Relaxed surfaces of ZnSnAs2 (I-42d)

Miller indices refer to the conventional cell with roughly a = 5.8 Å, c = 11.7 Å. A slab's termination, or an adsorbate's site, needn't be the most stable one. Unless it was free, the lattice is the bulk crystal's, which may come from another functional.

A (001) slab (24 As, 12 Sn and 12 Zn atoms), relaxed in r2SCAN+rVV10:
48
Lattice="5.8382 0 0 0 11.6763 0 0 0 31.8569" pbc="T T F"
As 3.756 1.985 7.078
As 2.028 3.796 7.062
Sn 5.815 2.9 8.528
Sn 0.735 9.524 8.692
Zn 2.595 5.323 8.838
Zn 3.244 0.446 8.859
As 1.518 7.275 9.889
As 4.299 10.196 9.957
As 1.425 1.402 10.147
As 4.358 4.369 10.159
Zn 2.906 8.709 11.396
Zn 2.867 2.908 11.495
Sn 0.002 5.933 11.563
Sn 5.727 11.64 11.639
As 4.274 1.603 13.039
As 1.441 4.267 12.984
As 4.33 7.499 12.998
As 1.458 10.025 12.967
Zn 5.798 2.929 14.431
Sn 2.899 5.852 14.456
Zn 5.824 8.774 14.469
Sn 2.85 11.651 14.492
As 1.238 1.46 15.928
As 4.493 4.382 15.918
As 1.289 7.298 15.928
As 4.493 10.213 15.939
Sn 2.85 2.944 17.365
Zn 5.824 5.821 17.388
Sn 2.899 8.744 17.401
Zn 5.798 11.667 17.426
As 4.274 1.316 18.818
As 1.458 4.57 18.89
As 4.33 7.097 18.859
As 1.441 10.328 18.873
Sn 5.727 2.956 20.217
Sn 0.002 8.662 20.294
Zn 2.867 0.011 20.362
Zn 2.906 5.887 20.46
As 1.425 1.517 21.71
As 4.358 10.226 21.698
As 4.299 4.4 21.9
As 1.518 7.32 21.968
Zn 3.244 2.473 22.997
Zn 2.595 9.272 23.019
Sn 0.735 5.071 23.164
Sn 5.815 0.019 23.329
As 3.756 0.934 24.778
As 2.028 10.799 24.794

A (211) slab (20 As, 10 Sn and 10 Zn atoms), relaxed in r2SCAN+rVV10 with the first 15 atoms held:
40
Lattice="7.1672 0 0 0.034 10.9333 0 0 0 26.8253" pbc="T T F"
As 2.46 2.235 11.342
Sn 3.618 8.595 11.6
As 1.175 9.414 12.04
Sn 2.412 4.691 12.237
As 7.136 5.584 12.494
Zn 1.206 0.787 12.874
As 6.044 1.531 13.071
Zn 0.034 7.816 13.511
As 4.872 8.485 13.89
Sn 5.995 3.912 14.148
As 3.552 4.73 14.588
Sn 4.789 0.007 14.785
As 2.346 0.9 15.043
Zn 3.618 7.036 15.422
As 1.288 7.78 15.619
Sn 5.018 4.175 7.201
As 2.372 4.003 7.266
As 1.055 0.027 7.785
As 7.011 6.931 8.435
Zn 3.209 10.472 8.567
Zn 1.987 5.92 8.731
Sn 1.247 2.412 8.994
As 5.943 3.15 9.459
Sn 0.156 9.217 9.584
As 4.943 10.287 10.104
Zn 6.116 5.513 10.229
As 3.696 6.214 10.506
Zn 4.787 1.668 10.967
Zn 2.536 3.103 16.162
As 0.137 3.764 16.485
Sn 1.239 10.107 16.78
As 5.869 0.109 17.205
Sn 0.199 6.248 17.344
As 4.963 7.176 17.535
Zn 5.53 2.553 17.593
Zn 4.373 9.42 18.19
As 3.38 2.983 18.543
Sn 3.436 5.51 18.686
As 2.179 9.446 19.197
As 1.504 7.077 19.559

A (116) slab (24 As, 12 Sn and 12 Zn atoms), relaxed in r2SCAN+rVV10 with the first 16 atoms held:
48
Lattice="8.2564 0 0 0 13.7006 0 0 0 23.5905" pbc="T T F"
Zn 0 6.237 10.671
Sn 4.128 6.237 10.671
Zn 2.064 13.087 10.671
Sn 6.192 13.087 10.671
As 6.094 1.968 11.07
As 4.227 8.819 11.07
As 2.163 1.79 11.154
As 8.158 8.64 11.154
Sn 0 2.506 12.436
Zn 4.128 2.506 12.436
Sn 2.064 9.356 12.436
Zn 6.192 9.356 12.436
As 0.099 5.087 12.835
As 1.965 11.937 12.835
As 4.03 4.909 12.92
As 6.291 11.759 12.92
As 8.191 2.74 7.296
As 2.13 9.591 7.296
As 4.186 2.741 7.39
As 6.135 9.591 7.39
Sn 5.081 0.35 7.474
Sn 5.239 7.2 7.474
Zn 7.844 0.481 7.784
Zn 2.477 7.331 7.784
Sn 2.021 2.999 8.793
Zn 6.256 3.133 8.799
Sn 0.043 9.85 8.793
Zn 4.064 9.984 8.799
As 6.292 5.58 9.339
As 4.028 12.43 9.339
As 1.955 5.604 9.358
As 0.109 12.454 9.358
Zn 2.002 5.398 14.266
Sn 6.25 5.575 14.285
Zn 0.062 12.248 14.266
Sn 4.071 12.425 14.285
As 8.14 1.001 14.652
As 4.234 1.409 14.703
As 2.181 7.852 14.652
As 6.087 8.259 14.703
Sn 1.929 2.268 15.588
Zn 6.339 2.34 15.557
Sn 0.135 9.118 15.588
Zn 3.981 9.19 15.557
As 1.192 4.535 16.533
As 0.872 11.385 16.533
As 6.974 4.428 16.586
As 3.346 11.278 16.586

A (102) slab (20 As, 10 Sn and 10 Zn atoms), relaxed in r2SCAN+rVV10:
40
Lattice="5.8382 0 0 0 16.5422 0 0 0 22.7487" pbc="T T F"
As 1.444 8.259 6.923
As 1.407 4.158 7.023
As 1.342 12.31 6.964
As 1.337 16.498 7.063
Zn 2.572 6.256 7.629
Zn 2.562 10.297 7.618
Sn 2.621 14.327 7.724
Sn 2.672 2.032 7.767
Sn 0.149 8.296 9.138
As 4.514 10.467 9.097
Zn 0.232 12.389 9.204
Sn 0.081 4.176 9.301
As 4.344 6.244 9.282
As 4.643 14.434 9.345
Zn 0.149 16.488 9.3
As 4.548 1.94 9.503
As 1.533 0.054 11.34
Zn 2.979 6.253 11.313
Sn 3.073 10.361 11.28
Zn 2.979 2.033 11.436
As 1.694 4.143 11.374
As 1.533 8.231 11.409
As 1.437 12.414 11.374
Sn 3.073 14.468 11.469
As 4.548 6.346 13.246
Sn 0.081 4.11 13.448
Zn 0.149 8.34 13.448
As 4.643 10.394 13.404
As 4.344 2.042 13.467
Zn 0.232 12.439 13.544
Sn 0.149 16.532 13.61
As 4.514 14.361 13.651
Sn 2.672 6.254 14.982
Sn 2.621 10.501 15.024
Zn 2.572 2.03 15.12
Zn 2.562 14.531 15.131
As 1.407 4.128 15.725
As 1.337 8.33 15.686
As 1.444 0.027 15.826
As 1.342 12.518 15.784

A (323) slab (28 As, 14 Sn and 14 Zn atoms), relaxed in r2SCAN+rVV10 with the first 21 atoms held:
56
Lattice="10.9333 0 0 -4.7207 12.211 0 0 0 24.635" pbc="T T F"
Sn 9.375 0.793 10.39
As 6.203 4.415 10.47
Zn 5.467 2.093 10.764
As 2.221 5.753 11.022
Zn 1.559 3.394 11.138
As -1.538 7.178 11.432
Sn 8.584 4.694 11.512
As 5.562 8.44 11.627
Sn 4.676 5.995 11.886
As 1.505 9.617 11.966
Zn 0.768 7.295 12.26
As -2.478 10.955 12.518
Zn -3.14 8.595 12.634
As 9.417 0.168 12.928
Sn 3.886 9.896 13.008
As 5.584 1.431 13.123
Sn -0.022 11.196 13.382
As 1.527 2.607 13.461
Zn 0.79 0.286 13.756
As 8.478 3.945 14.014
Zn 7.816 1.586 14.129
As 4.191 5.064 7.065
As 0.187 6.59 7.254
Sn 4.471 2.504 7.745
As 7.146 7.763 7.666
Zn -0.411 4.666 8.37
Zn 6.084 5.79 8.431
Sn 2.535 6.512 8.527
As -0.613 10.338 8.505
As 6.272 11.624 8.828
Sn -1.505 7.913 8.875
As 3.398 8.958 9.001
Zn 5.83 9.207 9.093
As 6.914 0.66 9.473
Zn 1.572 10.492 9.624
As 3.145 1.986 9.94
Sn -2.308 11.668 9.978
As -0.668 3.235 10.19
As 4.683 5.356 14.462
Sn 3.84 2.834 14.596
As 0.687 6.745 14.666
Zn 7.067 5.736 14.77
Sn 0.06 4.208 14.877
As 7.703 8.002 15.019
Zn 3.007 6.991 15.12
As 3.768 9.238 15.537
As 0 10.695 15.961
As -3.918 11.516 16.057
Zn 2.416 11.16 16.191
Sn -0.893 8.141 16.326
Zn 3.006 0.134 16.546
As 7.65 1.245 16.646
Sn 10.176 1.163 16.799
Sn 6.109 9.123 16.855
As 3.121 2.485 17.133
As 0.767 3.265 17.302

A (213) slab (20 As, 10 Sn and 10 Zn atoms), relaxed in r2SCAN+rVV10 with the first 16 atoms held:
40
Lattice="7.1672 0 0 2.3778 12.8361 0 0 0 25.3526" pbc="T T F"
Sn 4.789 7.079 10.615
As 7.119 11.357 10.99
Sn 8.373 9.07 11.158
As 1.158 0.323 11.481
Zn 4.789 11.062 11.701
As 4.855 2.356 11.868
Zn 5.995 0.217 12.243
As 1.271 4.538 12.463
Sn 2.412 2.209 12.786
As 4.741 6.487 13.161
Sn 5.995 4.2 13.329
As 8.325 8.288 13.652
Zn 2.412 6.192 13.871
As 4.855 10.322 14.039
Zn 5.995 8.183 14.414
As 8.438 12.504 14.633
As 2.628 11.921 7.343
As 6.342 9.366 7.63
As 3.85 1.226 7.898
Zn 4.118 10.208 8.19
Sn 7.374 11.715 8.437
Sn 1.448 0.859 8.822
As 3.777 5.269 8.993
As 7.228 3.013 9.32
As 7.068 7.652 9.321
Zn 4.737 2.994 9.413
Zn 1.761 4.574 9.999
As 3.618 9.376 10.398
Sn 2.445 10.21 14.885
As 2.485 1.478 15.416
Zn 7.254 1.479 15.62
Sn 6.099 11.902 15.787
As 6.044 3.553 15.898
Zn 3.657 3.476 16.112
As 2.265 5.473 16.287
As 5.959 7.638 16.862
Sn 3.426 7.558 17.229
Zn 7.108 9.725 17.218
As 2.356 9.902 17.522
Sn 7.107 5.277 17.696

A (100) slab (16 As, 8 Sn and 8 Zn atoms), relaxed in r2SCAN+rVV10:
32
Lattice="5.8382 0 0 0 11.7179 0 0 0 26.2353" pbc="T T F"
As 2.276 1.883 7.225
As 3.978 3.705 7.222
Sn 3.4 11.595 8.739
Sn 0.149 2.776 8.756
Zn 3.284 5.308 8.905
Zn 5.219 9.553 9.161
As 4.285 7.372 9.902
As 1.398 10.474 10.129
As 1.498 4.454 10.25
As 4.507 1.471 10.487
Zn 2.965 2.992 11.609
Sn 5.748 5.965 11.636
Sn 2.798 8.823 11.596
Zn 0.092 0.026 11.774
As 1.552 1.533 13.009
As 4.255 4.397 13.145
As 4.502 10.256 13.09
As 1.367 7.392 13.227
Zn 2.827 5.885 14.461
Sn 3.009 0.106 14.599
Sn 0.121 2.964 14.639
Zn 5.792 8.851 14.626
As 4.251 7.33 15.748
As 1.421 10.313 15.985
As 1.521 4.615 16.106
As 4.472 1.513 16.334
Zn 3.538 3.694 17.075
Zn 5.473 11.167 17.33
Sn 5.357 5.736 17.497
Sn 2.77 8.635 17.48
As 0.643 7.742 19.011
As 4.779 9.563 19.014

A (305) slab (56 As, 28 Sn and 28 Zn atoms), relaxed in r2SCAN+rVV10:
112
Lattice="5.8382 0 0 0 45.6934 0 0 0 24.7602" pbc="T T F"
As 5.108 10.956 7.244
As 4.429 6.55 7.306
As 1.126 29.607 7.61
As 4.385 2.377 7.735
Zn 5.633 8.618 7.796
As 1.104 25.45 7.865
As 1.108 21.278 7.982
As 4.423 43.901 8.001
As 1.16 17.245 8.12
Sn 5.752 4.495 8.211
As 0.996 12.457 8.273
As 4.553 39.85 8.302
Sn 2.452 27.568 8.448
Zn 2.182 31.691 8.359
Sn 5.705 0.281 8.581
Sn 2.394 23.334 8.639
Zn 2.314 19.316 8.742
As 4.541 35.719 8.686
Zn 5.648 41.945 8.823
Sn 3.075 10.826 8.978
Zn 2.738 15.842 9.073
Sn 0.388 33.676 9.061
Zn 5.661 37.877 9.152
As 1.608 8.7 9.339
Sn 3.161 6.667 9.625
As 4.251 31.903 9.586
Sn 5.632 29.74 9.9
Zn 3.241 2.56 9.989
As 1.737 4.516 10.006
Zn 5.766 25.528 10.101
As 1.883 0.524 10.196
As 4.28 19.464 10.208
Zn 5.828 21.41 10.209
As 4.304 27.502 10.215
Zn 3.313 44.169 10.223
As 4.42 23.47 10.257
As 1.765 42.239 10.276
Sn 5.763 17.287 10.416
Sn 3.226 40.061 10.486
Sn 0.02 12.883 10.71
As 4.289 15.093 10.668
As 1.641 37.983 10.783
Sn 3.214 35.879 10.969
Zn 0.146 8.97 11.328
As 4.351 10.88 11.257
As 1.515 33.913 11.445
Zn 2.88 31.935 11.614
As 4.75 6.899 11.668
As 1.52 29.867 11.919
As 4.617 2.893 12.007
Zn 0.251 4.853 11.989
As 1.345 25.768 12.124
Zn 2.772 27.776 12.157
Sn 0.314 0.778 12.309
Sn 2.84 19.513 12.395
As 1.195 21.565 12.38
Sn 2.84 23.617 12.365
As 4.52 44.412 12.38
Sn 0.314 42.353 12.451
Zn 2.772 15.354 12.603
As 1.345 17.363 12.636
As 1.52 13.263 12.841
Zn 0.251 38.277 12.772
As 4.617 40.238 12.753
Zn 2.88 11.196 13.146
As 4.75 36.232 13.092
As 1.515 9.218 13.315
Zn 0.146 34.16 13.432
As 4.351 32.251 13.504
Sn 3.214 7.251 13.792
As 1.641 5.148 13.977
As 4.289 28.038 14.092
Sn 0.02 30.248 14.051
Sn 3.226 3.07 14.275
Sn 5.763 25.844 14.344
As 1.765 0.892 14.485
As 4.304 15.629 14.545
As 4.42 19.661 14.504
Zn 3.313 44.655 14.537
Zn 5.828 21.721 14.552
As 4.28 23.667 14.552
As 1.883 42.606 14.564
Zn 5.766 17.603 14.659
As 1.737 38.615 14.754
Zn 3.241 40.57 14.771
Sn 5.632 13.391 14.86
Sn 3.161 36.464 15.135
As 4.251 11.228 15.174
As 1.608 34.43 15.421
Zn 5.661 5.253 15.608
Sn 0.388 9.455 15.699
Zn 2.738 27.289 15.688
Sn 3.075 32.304 15.782
Zn 5.648 1.186 15.937
Zn 2.314 23.814 16.018
As 4.541 7.412 16.075
Sn 2.394 19.797 16.122
Sn 5.705 42.849 16.179
Sn 2.452 15.562 16.312
Zn 2.182 11.439 16.401
As 4.553 3.28 16.459
As 0.996 30.674 16.487
Sn 5.752 38.636 16.55
As 1.16 25.886 16.641
As 1.108 21.853 16.778
As 4.423 44.923 16.759
As 1.104 17.68 16.895
Zn 5.633 34.513 16.964
As 4.385 40.753 17.025
As 1.126 13.524 17.151
As 5.108 32.175 17.516
As 4.429 36.58 17.454

A (211) slab (40 As, 20 Sn and 20 Zn atoms), relaxed in r2SCAN+rVV10 with the first 32 atoms held:
80
Lattice="10.9333 0 0 -0.0445 14.3344 0 0 0 27.022" pbc="T T F"
Zn 6.235 4.775 11.159
Zn 6.213 11.942 11.159
As 6.897 7.106 11.539
As 6.875 14.274 11.539
Sn 2.327 5.969 11.796
Sn 2.305 13.136 11.796
As 3.16 1.247 12.237
As 3.138 8.414 12.237
Sn 9.352 7.162 12.434
Sn 9.33 14.33 12.434
As 10.26 2.441 12.691
As 10.238 9.608 12.691
Zn 5.467 1.189 13.071
Zn 5.444 8.356 13.071
As 6.203 3.521 13.267
As 6.181 10.688 13.267
Zn 1.559 2.383 13.708
Zn 1.536 9.55 13.708
As 2.221 4.714 14.087
As 2.199 11.881 14.087
Sn 8.584 3.576 14.345
Sn 8.562 10.744 14.345
As 9.395 6.022 14.785
As 9.373 13.189 14.785
Sn 4.676 4.77 14.982
Sn 4.654 11.937 14.982
As 5.584 0.049 15.24
As 5.562 7.216 15.24
Zn 0.768 5.964 15.619
Zn 0.746 13.131 15.619
As 1.527 1.128 15.816
As 1.505 8.296 15.816
As 0.88 11.554 7.31
As 8.629 0.3 7.391
Sn 8.806 4.393 7.402
As 8.697 7.089 7.389
As 4.251 0.955 7.979
As 4.754 8.519 7.97
Sn 9.292 12.257 7.978
Zn 2.773 13.19 8.316
As 0.601 2.722 8.622
Zn 4.196 6.406 8.757
Zn 10.585 7.536 8.803
Zn 10.549 0.606 8.947
As 0.774 9.725 8.974
Sn 6.739 1.022 9.143
Sn 7.151 8.247 9.148
As 7.624 3.515 9.598
As 7.885 10.773 9.655
Sn 2.861 2.237 9.784
Sn 3.215 9.53 9.893
As 3.986 11.997 10.098
As 3.962 4.638 10.24
Zn 10.037 3.464 10.433
Zn 10.152 10.737 10.605
As 10.866 5.922 10.669
As 10.853 13.165 10.671
Zn 7.696 14.236 16.285
Zn 7.792 7.111 16.365
As 8.401 2.277 16.597
As 8.556 9.499 16.704
Sn 3.817 8.244 16.941
Sn 3.975 1.127 16.991
As 4.639 10.704 17.316
As 4.746 3.685 17.388
Sn 0.161 9.693 17.58
Sn 10.772 1.909 17.693
Zn 7.194 4.043 17.732
As 0.794 4.415 17.7
Zn 7.019 11.085 17.687
As 0.783 12.263 17.947
Zn 3.004 5.128 18.32
Zn 3.25 12.45 18.361
As 7.235 13.3 18.502
Sn 10.181 6.141 18.749
As 7.646 6.192 18.692
As 4.866 14.148 19.16
As 3.145 7.318 19.339
Sn 9.907 13.814 19.529
As 0.798 8.07 19.668

A (213) slab (20 As, 10 Sn and 10 Zn atoms), relaxed in r2SCAN+rVV10 with the first 15 atoms held:
40
Lattice="7.1672 0 0 2.3778 12.8361 0 0 0 24.8099" pbc="T T F"
Sn 4.789 7.079 10.615
As 7.119 11.357 10.99
Sn 8.373 9.07 11.158
As 1.158 0.323 11.481
Zn 4.789 11.062 11.701
As 4.855 2.356 11.868
Zn 5.995 0.217 12.243
As 1.271 4.538 12.463
Sn 2.412 2.209 12.786
As 4.741 6.487 13.161
Sn 5.995 4.2 13.329
As 8.325 8.288 13.652
Zn 2.412 6.192 13.871
As 4.855 10.322 14.039
Zn 5.995 8.183 14.414
As 5.909 10.452 6.782
As 2.385 12.315 7.377
As 3.649 1.589 8.065
Zn 6.657 8.713 8.077
Zn 3.879 10.556 8.113
Sn 7.154 12.087 8.434
Sn 1.239 1.146 8.964
As 3.67 5.436 8.98
As 7.101 3.379 9.315
Zn 4.659 3.277 9.53
As 7.278 7.171 9.739
Zn 1.531 5.051 9.986
As 3.646 9.431 10.276
As 8.286 12.483 14.651
Sn 2.359 10.194 14.939
As 2.492 1.494 15.332
Zn 7.249 1.453 15.509
As 6.144 3.581 15.88
Sn 5.97 11.918 15.939
Zn 3.758 3.423 16.048
As 2.535 5.471 16.264
As 6.61 7.773 16.764
Sn 3.645 7.721 17.07
As 8.576 9.224 17.368
Sn 7.389 5.283 17.626

A (213) slab (20 As, 10 Sn and 10 Zn atoms), relaxed in r2SCAN+rVV10 with the first 15 atoms held:
40
Lattice="7.1672 0 0 2.3778 12.8361 0 0 0 24.8099" pbc="T T F"
Sn 4.789 7.079 10.615
As 7.119 11.357 10.99
Sn 8.373 9.07 11.158
As 1.158 0.323 11.481
Zn 4.789 11.062 11.701
As 4.855 2.356 11.868
Zn 5.995 0.217 12.243
As 1.271 4.538 12.463
Sn 2.412 2.209 12.786
As 4.741 6.487 13.161
Sn 5.995 4.2 13.329
As 8.325 8.288 13.652
Zn 2.412 6.192 13.871
As 4.855 10.322 14.039
Zn 5.995 8.183 14.414
As 5.922 10.466 6.777
As 2.395 12.315 7.384
As 3.651 1.599 8.071
Zn 6.666 8.72 8.069
Zn 3.897 10.556 8.114
Sn 7.161 12.098 8.436
Sn 1.241 1.155 8.967
As 3.671 5.432 8.981
As 7.109 3.394 9.288
Zn 4.681 3.279 9.539
As 7.277 7.176 9.732
Zn 1.532 5.059 9.988
As 3.648 9.431 10.274
As 8.291 12.485 14.648
Sn 2.36 10.192 14.94
As 2.482 1.505 15.334
Zn 7.243 1.462 15.505
As 6.125 3.579 15.877
Sn 5.969 11.936 15.92
Zn 3.74 3.439 16.042
As 2.52 5.482 16.266
As 6.571 7.85 16.809
Sn 3.617 7.755 17.026
As 8.563 9.244 17.362
Sn 7.354 5.34 17.571

A (113) slab (32 As, 16 Sn and 16 Zn atoms), relaxed in r2SCAN+rVV10 with the first 25 atoms held:
64
Lattice="8.2564 0 0 4.1282 17.0496 0 0 0 26.0514" pbc="T T F"
As 8.158 10.488 10.822
Sn 4.128 8.054 11.109
Zn 8.256 8.054 11.109
As 10.222 14.144 11.396
As 6.291 14.001 11.531
Zn 6.192 11.566 11.818
Sn 10.32 11.566 11.818
As 8.355 0.607 12.105
As 4.03 0.464 12.241
Sn 4.128 15.079 12.528
Zn 8.256 15.079 12.528
As 6.094 4.12 12.814
As 2.163 3.977 12.95
Zn 2.064 1.542 13.237
Sn 6.192 1.542 13.237
As 8.355 7.633 13.524
As 4.03 7.489 13.659
Zn 4.128 5.055 13.946
Sn 8.256 5.055 13.946
As 6.094 11.145 14.233
As 10.419 11.002 14.369
Sn 6.192 8.568 14.656
Zn 10.32 8.568 14.656
As 8.355 14.658 14.942
As 4.03 14.515 15.078
As 8.122 12.579 7.321
As 2.049 8.419 7.794
As 6.263 8.376 7.824
Zn 4.188 9.6 8.07
As 6.332 16.268 8.065
Sn 8.239 10.107 8.264
Zn 10.134 13.303 8.406
As 4.078 12.085 8.492
As 4.217 2.957 8.935
Sn 6.285 13.748 8.875
Zn 4.31 16.851 9.214
As 10.387 15.581 9.3
Sn 4.107 0.342 9.607
As 1.953 7.121 9.888
As 6.275 7.09 9.919
As 8.149 2.087 10.039
Sn 2.065 3.928 10.271
Zn 6.028 3.463 10.46
As 4.231 10.794 10.627
Sn 8.259 12.093 15.315
Zn 4.121 12.058 15.38
As 2.137 1.02 15.708
As 6.198 1.083 15.839
Zn 10.33 15.735 15.817
Zn 8.338 2.157 16.234
Sn 6.206 15.464 16.344
As 4.034 4.66 16.361
As 8.241 4.582 16.527
Zn 6.12 5.721 16.908
As 2.13 8.275 17.071
Sn 4.107 2.111 17.237
As 6.19 8.17 17.255
Zn 8.308 9.303 17.599
Zn 6.154 13.139 17.817
Sn 2.074 5.684 17.905
As 8.224 11.806 17.938
As 4.081 11.909 17.857
Sn 10.31 13.559 17.879
Sn 4.079 9.253 18.641

A (110) slab (12 As, 6 Sn and 6 Zn atoms), relaxed in r2SCAN+rVV10:
24
Lattice="7.1672 0 0 -2.4117 6.7493 0 0 0 24.7977" pbc="T T F"
As 3.544 2.656 6.938
As -1.308 5.878 7.046
Sn 3.365 0.249 7.677
Zn 5.652 3.516 7.735
Zn 2.526 3.24 9.123
As 0.138 2.578 9.24
Sn -2.371 6.711 9.288
As 2.382 5.706 9.401
As 3.608 2.414 11.207
Sn -1.111 3.332 11.42
Zn 1.235 6.705 11.38
As -1.099 5.951 11.464
As 2.485 5.951 13.334
Sn 2.472 3.332 13.378
Zn -2.349 6.705 13.417
As 0.025 2.414 13.59
As -1.201 5.706 15.396
Sn 1.213 6.711 15.51
As 3.722 2.578 15.558
Zn -1.058 3.24 15.675
Sn 6.949 0.249 17.121
Zn 2.068 3.516 17.063
As 2.276 5.878 17.752
As -0.04 2.656 17.859
